Relaxed structures from a DFT study of a Si dangling bond (backed by three O) near the interface of SiO2 on Si0.5Ge0.5(001) strained to Si

They can include metastable forms and reference structures, such as a clean host or a free molecule. Learned potentials proposed many of the starting structures, and made any amorphous part.

A reaction's end (FGe44H6O69Si89, net moment 1 μB), relaxed in HSE06:
209
Lattice="10.8886 0 0 0 10.8886 0 0.5626 0.159 30.5215" pbc="T T T"
O 2.875 8.158 0.158
O 8.378 2.677 0.272
Si 4.404 4.161 0.636
Si 1.7 7.09 0.606
Si 3.945 9.319 0.642
Si 1.331 1.225 0.71
Si 7.285 1.548 0.771
Si 7.518 7.355 0.78
Si 9.152 9.116 0.756
Si 9.451 3.787 0.851
Si 2.81 5.403 1.88
Si 8.319 5.498 2.012
Ge 0.145 8.238 1.978
Ge 5.632 8.228 1.954
Si 2.812 10.867 2.018
Ge 5.72 2.803 2.054
Si 8.281 10.826 2.123
Ge 0.117 2.628 2.173
Ge 4.212 6.768 3.317
Ge 4.218 1.389 3.364
Si 1.542 4.082 3.396
Ge 9.719 6.796 3.439
Si 1.495 9.552 3.447
Si 7.023 4.162 3.48
Si 6.886 9.556 3.491
Ge 9.625 1.268 3.562
Si 2.891 2.768 4.793
Ge 5.559 5.435 4.838
Si 2.882 8.176 4.752
Si 8.31 8.196 4.798
Si 8.325 2.768 4.857
Ge 0.179 5.394 4.853
Ge 0.146 10.811 4.936
Ge 5.534 10.9 4.873
Ge 1.553 1.385 6.228
Ge 6.968 1.395 6.248
Si 4.195 4.085 6.24
Ge 1.575 6.813 6.218
Ge 6.978 6.826 6.226
Si 4.158 9.513 6.222
Si 9.667 4.069 6.258
Si 9.611 9.486 6.277
Si 2.873 5.421 7.645
Si 8.304 5.407 7.618
Ge 0.151 8.168 7.638
Ge 5.579 8.215 7.634
Si 2.842 10.853 7.628
Si 8.291 10.866 7.645
Ge 0.161 2.745 7.666
Ge 5.588 2.774 7.655
Ge 4.184 1.359 9.014
Ge 9.651 6.767 9.03
Si 1.512 9.528 9.042
Ge 9.634 1.35 9.065
Si 1.55 4.082 9.054
Si 6.988 4.096 9.056
Ge 4.205 6.81 9.06
Si 6.951 9.55 9.053
Si 2.888 2.746 10.441
Si 2.852 8.211 10.447
Si 8.301 8.171 10.39
Ge 5.555 10.893 10.447
Si 8.303 2.756 10.468
Ge 5.606 5.418 10.466
Ge 11.035 5.385 10.451
Ge 11.025 10.841 10.471
Ge 1.563 1.355 11.845
Ge 1.539 6.784 11.845
Si 9.595 9.48 11.812
Si 4.165 9.573 11.848
Ge 6.916 1.404 11.876
Si 4.221 4.072 11.859
Si 9.66 4.068 11.874
Ge 7.007 6.816 11.862
Ge 11.067 2.727 13.248
Si 2.913 5.413 13.244
Ge 10.955 8.121 13.209
Ge 5.58 8.245 13.187
Si 8.223 10.8 13.169
Si 8.339 5.414 13.275
Si 2.864 10.886 13.315
Ge 5.556 2.794 13.368
Ge 9.612 1.246 14.494
Si 1.59 4.073 14.631
Ge 4.266 6.85 14.616
Si 1.46 9.448 14.554
Si 7.018 4.148 14.73
Si 6.907 9.536 14.658
Ge 4.167 1.39 14.817
Ge 9.633 6.777 14.752
Si 8.37 2.654 15.943
Si 10.93 10.714 15.86
Si 2.803 8.166 15.961
Ge 11.127 5.377 16.066
Ge 5.815 5.708 16.109
Si 8.239 8.222 16.067
Si 3.01 2.993 16.199
Ge 5.614 10.878 16.169
O 1.062 0.849 16.626
Si 10.073 3.602 17.219
Si 4.227 4.593 17.337
Si 9.419 9.736 17.338
Si 7.316 1.162 17.401
Si 1.827 6.569 17.371
Si 3.979 9.595 17.359
Si 0.798 2.006 17.724
O 2.286 2.659 17.685
Ge 6.931 7.173 17.775
O 3.066 5.627 17.886
O 8.414 10.926 17.886
H 3.064 10.55 18.041
O 5.014 3.959 18.613
H 9.634 4.01 18.564
O 6.812 2.007 18.701
O 1.099 7.189 18.686
O 9.986 8.935 18.652
Si 5.33 8.545 18.897
O 0.351 1.278 19.093
Si 6.319 3.394 19.367
O 7.539 4.468 19.414
O 9.59 6.395 19.443
Si 10.627 7.651 19.411
Si 8.012 6.015 19.649
O 5.939 9.828 19.742
O 4.746 7.521 20.045
Si 10.933 1.214 20.667
O 5.844 3.095 20.866
O 11.028 8.121 20.898
O 9.344 1.144 21.012
O 7.763 6.313 21.239
Si 5.657 10.382 21.241
O 0.714 10.739 21.236
O 4.678 0.771 21.303
O 0.663 2.549 21.311
O 3.265 2.929 21.523
Si 4.738 2.325 21.74
Si 4.57 7.655 21.653
O 1.607 4.934 21.948
Si 10.95 9.4 21.88
O 7.062 10.844 21.859
O 3.051 7.239 22.012
Si 8.612 0.221 22.14
Si 1.816 3.327 22.103
O 4.932 9.183 22.062
O 9.381 9.69 22.171
O 5.547 6.673 22.47
Si 7.041 6.108 22.681
Si 2.348 6.057 22.853
O 7 4.551 23.14
O 0.832 9.07 23.239
O 5.229 2.53 23.267
O 8.745 0.955 23.561
O 3.501 5.234 23.633
O 1.639 2.846 23.654
O 7.738 6.953 23.874
O 1.354 6.646 23.967
Si 6.222 3.499 24.104
H 1.264 1.41 24.313
H 2.052 3.362 24.36
Si 0.689 8.037 24.459
F 1.075 0.582 24.727
O 10.041 7.742 24.767
O 7.223 2.562 24.944
Si 8.112 1.214 25.014
O 5.358 4.349 25.175
Si 3.952 5.125 25.171
Si 8.604 7.222 25.215
O 7.212 10.814 25.446
O 2.763 4.23 25.83
O 4.088 6.579 25.83
O 1.394 8.585 25.784
O 9.329 1.476 26.035
O 8.746 5.826 26.038
O 7.97 8.374 26.169
O 5.459 8.839 26.222
Si 6.901 9.563 26.434
O 0.774 2.74 26.691
Si 4.567 7.674 26.924
Si 2.161 9.448 26.921
Si 2.063 3.591 27.143
Si 10.178 2.252 27.156
O 9.376 3.624 27.512
Si 8.999 5.203 27.511
O 3.267 8.4 27.56
O 3.159 2.647 27.851
O 5.338 4.169 27.935
O 6.926 10.181 27.938
O 5.432 6.849 28.027
O 1.086 9.938 28.044
O 1.671 4.8 28.125
O 10.222 6.042 28.197
O 5.407 1.469 28.277
O 10.379 1.193 28.37
O 7.636 5.388 28.353
Si 4.607 2.846 28.534
Si 6.052 5.47 28.61
Si 6.179 0.243 29.012
Si 0.608 5.55 29.075
Si 11.039 10.768 29.067
O 9.929 9.764 29.703
O 1.417 6.738 29.81
O 5.121 10.23 29.844
H 7.784 7.276 29.874
O 7.266 0.925 29.985
O 4.443 3.161 30.114
O 10.92 4.491 30.137
O 5.774 5.404 30.211
H 2.502 2.281 30.254
O 0.988 0.333 30.367

A reaction's end (FGe44H6O69Si89, net moment 1 μB), relaxed in HSE06:
209
Lattice="10.8886 0 0 0 10.8886 0 0.5626 0.159 30.5215" pbc="T T T"
Si 1.759 0.978 0.133
H 1.502 2.426 0.064
O 2.893 8.145 0.171
O 8.421 2.648 0.283
Si 4.376 4.122 0.638
Si 1.714 7.071 0.603
Si 3.984 9.283 0.679
Si 7.31 1.531 0.763
Si 7.52 7.314 0.79
Si 9.141 9.082 0.752
Si 9.5 3.746 0.865
Si 2.812 5.388 1.893
Ge 5.731 2.784 2.037
Si 8.346 5.465 2.018
Ge 0.146 8.219 1.962
Ge 5.65 8.182 1.995
Si 2.811 10.883 1.997
Si 8.283 10.798 2.119
Ge 0.124 2.642 2.274
Ge 4.212 6.742 3.34
Ge 4.224 1.387 3.355
Si 1.558 4.098 3.438
Ge 9.726 6.787 3.442
Si 1.486 9.558 3.418
Si 7.03 4.141 3.473
Si 6.895 9.542 3.506
Ge 9.62 1.226 3.576
Si 2.879 8.183 4.739
Si 2.909 2.763 4.805
Ge 5.571 5.411 4.848
Si 8.322 8.186 4.81
Si 8.326 2.753 4.859
Ge 0.182 5.407 4.88
Ge 0.153 10.789 4.947
Ge 5.533 10.895 4.872
Ge 1.559 1.376 6.227
Ge 1.582 6.831 6.232
Ge 6.986 6.813 6.229
Si 4.158 9.506 6.221
Ge 6.965 1.387 6.257
Si 4.208 4.073 6.259
Si 9.67 4.058 6.26
Si 9.619 9.473 6.293
Si 2.88 5.423 7.648
Si 8.309 5.396 7.624
Ge 5.582 8.207 7.632
Si 2.845 10.846 7.632
Si 8.294 10.859 7.649
Ge 0.167 2.736 7.667
Ge 5.593 2.764 7.675
Ge 0.157 8.167 7.663
Ge 4.183 1.349 9.023
Ge 9.654 6.756 9.038
Ge 9.638 1.346 9.069
Si 1.554 4.08 9.053
Si 6.994 4.09 9.067
Ge 4.212 6.808 9.066
Si 1.518 9.53 9.058
Si 6.953 9.542 9.054
Si 2.89 2.743 10.446
Si 8.302 8.165 10.393
Si 8.311 2.752 10.477
Ge 5.611 5.416 10.474
Ge 11.04 5.376 10.457
Si 2.86 8.209 10.456
Ge 11.029 10.843 10.482
Ge 5.558 10.885 10.451
Ge 1.545 6.778 11.848
Si 9.597 9.477 11.813
Ge 1.565 1.358 11.856
Ge 6.917 1.4 11.878
Si 4.224 4.068 11.863
Si 9.666 4.064 11.885
Ge 7.012 6.815 11.87
Si 4.17 9.571 11.858
Si 2.917 5.409 13.25
Ge 10.959 8.117 13.207
Ge 5.585 8.243 13.197
Si 8.222 10.796 13.17
Ge 11.071 2.726 13.262
Si 8.345 5.413 13.283
Si 2.868 10.887 13.322
Ge 5.56 2.792 13.371
Ge 9.607 1.243 14.495
Si 1.595 4.074 14.644
Ge 4.269 6.847 14.621
Si 1.461 9.444 14.553
Si 7.02 4.148 14.735
Si 6.913 9.537 14.666
Ge 4.171 1.392 14.824
Ge 9.64 6.779 14.756
Si 8.373 2.655 15.948
Si 10.935 10.718 15.855
Si 2.802 8.163 15.961
Ge 11.132 5.383 16.075
Ge 5.821 5.711 16.115
Si 8.257 8.231 16.073
Si 3.015 2.994 16.212
Ge 5.618 10.88 16.174
O 1.076 0.876 16.578
Si 10.077 3.606 17.221
Si 4.232 4.598 17.346
Si 7.319 1.165 17.408
Si 1.83 6.573 17.384
Si 3.979 9.591 17.354
Si 9.433 9.748 17.351
Si 0.799 2.002 17.707
O 2.289 2.655 17.696
Ge 6.948 7.176 17.776
O 3.071 5.632 17.895
O 8.415 10.928 17.893
H 3.066 10.543 18.042
O 5.025 3.969 18.619
H 9.641 4.01 18.569
O 6.818 2.014 18.707
O 1.107 7.198 18.7
O 9.995 8.945 18.666
Si 5.34 8.55 18.888
O 11.212 1.221 19.038
Si 6.327 3.402 19.376
O 7.55 4.474 19.423
Si 10.641 7.667 19.431
O 9.601 6.413 19.475
Si 8.022 6.021 19.662
O 5.926 9.851 19.719
O 4.777 7.525 20.044
Si 10.924 1.253 20.622
O 5.846 3.101 20.871
O 11.057 8.158 20.913
O 9.337 1.193 20.986
O 0.665 2.626 21.156
O 7.758 6.314 21.249
Si 5.639 10.414 21.214
O 0.705 10.797 21.242
O 4.645 0.791 21.278
O 3.254 2.972 21.495
Si 4.584 7.676 21.649
Si 4.709 2.345 21.725
O 7.043 10.899 21.816
O 1.603 4.978 21.89
Si 10.937 9.455 21.868
O 3.061 7.273 21.994
O 4.941 9.208 22.048
Si 8.595 0.26 22.095
Si 1.783 3.358 22.051
O 9.356 9.723 22.11
O 5.55 6.699 22.486
Si 7.035 6.108 22.689
Si 2.341 6.081 22.81
O 6.978 4.551 23.144
O 5.194 2.535 23.257
O 0.777 9.172 23.27
O 8.726 0.96 23.534
O 1.516 2.835 23.549
O 3.478 5.258 23.61
O 1.343 6.702 23.908
O 7.747 6.939 23.883
Si 6.189 3.497 24.097
H 1.974 3.224 24.297
Si 0.673 8.069 24.436
O 10.04 7.753 24.78
O 7.187 2.549 24.935
Si 8.084 1.207 24.984
Si 3.913 5.117 25.147
O 5.326 4.351 25.167
Si 8.607 7.215 25.223
O 7.198 10.796 25.419
O 2.73 4.215 25.797
O 4.043 6.569 25.828
O 1.397 8.62 25.753
O 9.321 1.468 25.985
O 8.762 5.825 26.053
O 7.969 8.368 26.171
O 5.457 8.808 26.23
Si 6.893 9.553 26.421
F 2.84 10.667 26.368
O 0.764 2.683 26.67
Si 4.554 7.647 26.919
Si 2.124 9.39 26.951
Si 10.156 2.23 27.126
Si 2.041 3.567 27.105
O 9.372 3.607 27.503
Si 8.99 5.187 27.523
O 3.26 8.4 27.551
O 3.141 2.642 27.825
O 6.937 10.183 27.917
O 5.333 4.112 27.952
O 5.395 6.803 28.024
O 1.059 9.898 28.042
O 1.633 4.779 28.079
O 10.198 6.018 28.245
O 10.325 1.138 28.317
O 5.384 1.429 28.314
O 7.614 5.362 28.345
Si 4.572 2.803 28.546
Si 6.029 5.428 28.608
Si 6.204 0.218 29.022
Si 10.986 10.734 29.045
Si 0.613 5.522 29.078
H 3.209 0.749 29.535
O 9.896 9.725 29.693
O 1.449 6.707 29.796
H 7.758 7.24 29.888
O 5.228 10.151 29.89
O 7.304 0.93 29.96
O 4.365 3.125 30.128
O 10.967 4.458 30.155
O 5.746 5.36 30.208
O 0.916 0.355 30.339

A reaction's end (FGe44H5O69Si89), relaxed in HSE06:
208
Lattice="10.8886 0 0 0 10.8886 0 0.5626 0.159 30.5215" pbc="T T T"
O 2.872 8.147 0.152
O 8.378 2.662 0.271
Si 4.409 4.153 0.639
Si 1.702 7.073 0.6
Si 3.942 9.307 0.641
Si 1.332 1.218 0.713
Si 7.285 1.535 0.773
Si 7.516 7.341 0.78
Si 9.151 9.101 0.758
Si 9.449 3.773 0.853
Si 2.813 5.394 1.882
Si 8.319 5.486 2.014
Ge 0.146 8.221 1.974
Ge 5.631 8.219 1.953
Si 2.81 10.855 2.018
Ge 5.722 2.792 2.057
Si 8.283 10.814 2.125
Ge 0.117 2.618 2.177
Ge 4.213 6.76 3.319
Ge 4.217 1.379 3.364
Si 1.543 4.074 3.397
Ge 9.718 6.785 3.439
Si 1.494 9.539 3.446
Si 7.023 4.152 3.482
Si 6.885 9.546 3.491
Ge 9.626 1.258 3.565
Si 2.892 2.759 4.794
Ge 5.56 5.427 4.841
Si 2.882 8.168 4.753
Si 8.31 8.188 4.799
Si 8.326 2.759 4.859
Ge 0.18 5.386 4.855
Ge 0.147 10.801 4.937
Ge 5.534 10.892 4.874
Ge 1.553 1.377 6.229
Si 4.196 4.078 6.243
Ge 1.575 6.807 6.221
Ge 6.979 6.819 6.228
Si 4.158 9.506 6.224
Ge 6.968 1.388 6.25
Si 9.668 4.061 6.26
Si 9.611 9.479 6.279
Si 2.874 5.415 7.648
Si 8.306 5.402 7.62
Ge 0.153 8.163 7.642
Ge 5.58 8.21 7.636
Si 2.844 10.848 7.63
Si 8.292 10.86 7.647
Ge 0.163 2.738 7.668
Ge 5.589 2.769 7.658
Ge 4.184 1.354 9.016
Ge 9.652 6.762 9.032
Si 1.513 9.524 9.046
Ge 9.635 1.346 9.067
Si 1.551 4.077 9.056
Si 6.99 4.092 9.059
Ge 4.207 6.806 9.062
Si 6.952 9.545 9.055
Si 2.89 2.742 10.444
Si 8.302 8.167 10.392
Ge 5.556 10.89 10.449
Si 8.306 2.753 10.471
Ge 5.608 5.415 10.47
Ge 11.037 5.381 10.454
Si 2.855 8.208 10.451
Ge 11.027 10.839 10.474
Ge 1.542 6.78 11.847
Si 9.597 9.478 11.813
Ge 1.565 1.354 11.851
Ge 6.915 1.403 11.877
Si 4.223 4.069 11.862
Si 9.662 4.066 11.88
Ge 7.009 6.815 11.866
Si 4.167 9.572 11.853
Si 2.916 5.411 13.248
Ge 10.958 8.119 13.209
Ge 5.584 8.245 13.192
Si 8.222 10.799 13.168
Ge 11.07 2.727 13.255
Si 8.342 5.414 13.28
Si 2.866 10.886 13.32
Ge 5.558 2.794 13.371
Ge 9.608 1.245 14.493
Si 1.594 4.074 14.639
Ge 4.269 6.849 14.619
Si 1.462 9.446 14.555
Si 7.019 4.15 14.734
Si 6.912 9.538 14.664
Ge 4.169 1.393 14.822
Ge 9.637 6.78 14.755
Si 8.373 2.657 15.946
Si 10.934 10.72 15.855
Si 2.805 8.166 15.963
Ge 11.131 5.384 16.071
Ge 5.82 5.713 16.115
Si 8.253 8.231 16.073
Si 3.013 2.994 16.21
Ge 5.617 10.883 16.172
O 1.071 0.875 16.587
Si 10.076 3.609 17.219
Si 4.231 4.598 17.344
Si 9.431 9.748 17.349
Si 7.319 1.168 17.406
Si 1.831 6.574 17.381
Si 3.981 9.596 17.358
Si 0.797 2.006 17.711
O 2.287 2.657 17.694
Ge 6.943 7.18 17.778
O 3.069 5.632 17.893
O 8.415 10.93 17.891
H 3.065 10.55 18.04
O 5.024 3.969 18.618
H 9.637 4.016 18.565
O 6.82 2.018 18.705
O 1.107 7.199 18.695
O 9.996 8.947 18.664
Si 5.339 8.555 18.897
O 11.211 1.235 19.049
Si 6.328 3.405 19.375
O 7.549 4.479 19.421
Si 10.642 7.669 19.428
O 9.602 6.416 19.471
Si 8.023 6.026 19.658
O 5.933 9.851 19.732
O 4.768 7.532 20.052
Si 10.933 1.257 20.634
O 5.85 3.105 20.871
O 11.061 8.158 20.909
O 9.347 1.198 21.008
O 0.682 2.623 21.175
O 7.762 6.323 21.245
Si 5.651 10.413 21.229
O 0.714 10.794 21.242
O 4.659 0.792 21.293
O 3.268 2.973 21.524
Si 4.726 2.346 21.738
Si 4.586 7.677 21.659
O 7.055 10.898 21.832
O 1.611 4.977 21.913
Si 10.946 9.452 21.869
O 3.065 7.273 22.015
Si 8.607 0.259 22.113
Si 1.794 3.358 22.073
O 4.952 9.206 22.061
O 9.367 9.721 22.118
O 5.553 6.691 22.486
Si 7.044 6.115 22.687
Si 2.348 6.081 22.835
O 7.002 4.559 23.146
O 5.229 2.534 23.264
O 0.789 9.167 23.269
O 8.746 0.949 23.557
O 1.524 2.834 23.57
O 3.484 5.255 23.634
O 1.352 6.705 23.934
O 7.75 6.959 23.876
Si 6.22 3.502 24.103
H 1.984 3.222 24.318
Si 0.678 8.076 24.446
O 10.042 7.765 24.785
O 7.223 2.563 24.944
Si 8.105 1.21 25.006
O 5.352 4.356 25.169
Si 3.935 5.113 25.166
Si 8.607 7.227 25.22
O 7.205 10.811 25.443
O 2.765 4.203 25.827
O 4.06 6.565 25.846
O 1.391 8.641 25.763
O 9.338 1.453 26.019
O 8.757 5.828 26.037
O 7.968 8.374 26.176
O 5.457 8.82 26.217
Si 6.892 9.56 26.43
F 2.862 10.673 26.361
O 0.784 2.683 26.675
Si 4.565 7.66 26.922
Si 2.137 9.406 26.954
Si 10.178 2.236 27.145
Si 2.058 3.56 27.128
O 9.388 3.616 27.496
Si 8.999 5.194 27.506
O 3.267 8.407 27.549
O 3.15 2.635 27.866
O 5.326 4.163 27.936
O 6.915 10.175 27.935
O 5.422 6.842 28.034
O 1.639 4.771 28.099
O 1.091 9.929 28.054
O 10.211 6.034 28.209
O 5.41 1.469 28.284
O 7.629 5.371 28.338
O 10.367 1.172 28.361
Si 4.6 2.839 28.538
Si 6.047 5.46 28.608
Si 6.173 0.236 29.014
Si 0.603 5.529 29.071
Si 11.032 10.759 29.073
O 9.93 9.746 29.703
O 1.43 6.713 29.797
O 5.113 10.221 29.842
H 7.785 7.262 29.873
O 7.265 0.906 29.991
O 4.443 3.155 30.119
O 10.921 4.475 30.14
O 5.78 5.394 30.211
H 2.503 2.272 30.257
O 0.984 0.331 30.365
